Relaxed structures: Sc2Se2Te

Hydrostatic pressure was applied to Sc2Se2Te. The atoms and the lattice relaxed at each pressure.

Sc2Se2Te (Immm), relaxed in LAK (VASP):
{"group": "Immm", "cell": {"a": 4.039, "b": 5.419, "c": 12.907}, "sites": [["Sc", "4i", 0, 0, 0.1664], ["Se", "4j", 0, 0.5, 0.1921], ["Te", "2b", 0, 0.5, 0.5]]}

Sc2Se2Te (Immm), relaxed in LDA (SIESTA):
{"group": "Immm", "cell": {"a": 3.875, "b": 5.268, "c": 12.184}, "sites": [["Sc", "4i", 0, 0, 0.1711], ["Se", "4j", 0, 0.5, 0.1795], ["Te", "2b", 0, 0.5, 0.5]]}

Sc2Se2Te (Immm), at 1 GPa, relaxed in r2SCAN (VASP):
{"group": "Immm", "cell": {"a": 3.963, "b": 5.355, "c": 12.516}, "sites": [["Sc", "4i", 0, 0, 0.1686], ["Se", "4j", 0, 0.5, 0.1857], ["Te", "2b", 0, 0.5, 0.5]]}

Sc2Se2Te (Immm), at 1 GPa, relaxed in PBEsol (Quantum ESPRESSO):
{"group": "Immm", "cell": {"a": 3.892, "b": 5.293, "c": 12.229}, "sites": [["Sc", "4i", 0, 0, 0.1711], ["Se", "4j", 0, 0.5, 0.18], ["Te", "2b", 0, 0.5, 0.5]]}

Sc2Se2Te (Immm), at 1 GPa, relaxed in LAK (VASP):
{"group": "Immm", "cell": {"a": 4.017, "b": 5.394, "c": 12.771}, "sites": [["Sc", "4i", 0, 0, 0.1668], ["Se", "4j", 0, 0.5, 0.1899], ["Te", "2b", 0, 0.5, 0.5]]}

Sc2Se2Te (Immm), at 1 GPa, relaxed in LDA (SIESTA):
{"group": "Immm", "cell": {"a": 3.856, "b": 5.25, "c": 12.055}, "sites": [["Sc", "4i", 0, 0, 0.1721], ["Se", "4j", 0, 0.5, 0.1769], ["Te", "2b", 0, 0.5, 0.5]]}

Sc2Se2Te (Immm), at 2 GPa, relaxed in r2SCAN (VASP):
{"group": "Immm", "cell": {"a": 3.941, "b": 5.335, "c": 12.376}, "sites": [["Sc", "4i", 0, 0, 0.1695], ["Se", "4j", 0, 0.5, 0.1831], ["Te", "2b", 0, 0.5, 0.5]]}

Sc2Se2Te (Immm), at 2 GPa, relaxed in PBEsol (Quantum ESPRESSO):
{"group": "Immm", "cell": {"a": 3.871, "b": 5.274, "c": 12.084}, "sites": [["Sc", "4i", 0, 0, 0.1722], ["Se", "4j", 0, 0.5, 0.177], ["Te", "2b", 0, 0.5, 0.5]]}

Sc2Se2Te (Immm), at 2 GPa, relaxed in LAK (VASP):
{"group": "Immm", "cell": {"a": 3.995, "b": 5.377, "c": 12.597}, "sites": [["Sc", "4i", 0, 0, 0.1683], ["Se", "4j", 0, 0.5, 0.1866], ["Te", "2b", 0, 0.5, 0.5]]}

Sc2Se2Te (Immm), at 2 GPa, relaxed in LDA (SIESTA):
{"group": "Immm", "cell": {"a": 3.835, "b": 5.233, "c": 11.927}, "sites": [["Sc", "4i", 0, 0, 0.1731], ["Se", "4j", 0, 0.5, 0.1742], ["Te", "2b", 0, 0.5, 0.5]]}

Sc2Se2Te (Immm), at 4 GPa, relaxed in r2SCAN (VASP):
{"group": "Immm", "cell": {"a": 3.904, "b": 5.301, "c": 12.117}, "sites": [["Sc", "4i", 0, 0, 0.1713], ["Se", "4j", 0, 0.5, 0.1781], ["Te", "2b", 0, 0.5, 0.5]]}

Sc2Se2Te (Immm), at 4 GPa, relaxed in PBEsol (Quantum ESPRESSO):
{"group": "Immm", "cell": {"a": 3.829, "b": 5.239, "c": 11.825}, "sites": [["Sc", "4i", 0, 0, 0.1745], ["Se", "4j", 0, 0.5, 0.1712], ["Te", "2b", 0, 0.5, 0.5]]}

Sc2Se2Te (Immm), at 4 GPa, relaxed in LAK (VASP):
{"group": "Immm", "cell": {"a": 3.953, "b": 5.342, "c": 12.338}, "sites": [["Sc", "4i", 0, 0, 0.1697], ["Se", "4j", 0, 0.5, 0.1818], ["Te", "2b", 0, 0.5, 0.5]]}

Sc2Se2Te (Immm), at 4 GPa, relaxed in LDA (SIESTA):
{"group": "Immm", "cell": {"a": 3.802, "b": 5.203, "c": 11.664}, "sites": [["Sc", "4i", 0, 0, 0.1755], ["Se", "4j", 0, 0.5, 0.1683], ["Te", "2b", 0, 0.5, 0.5]]}
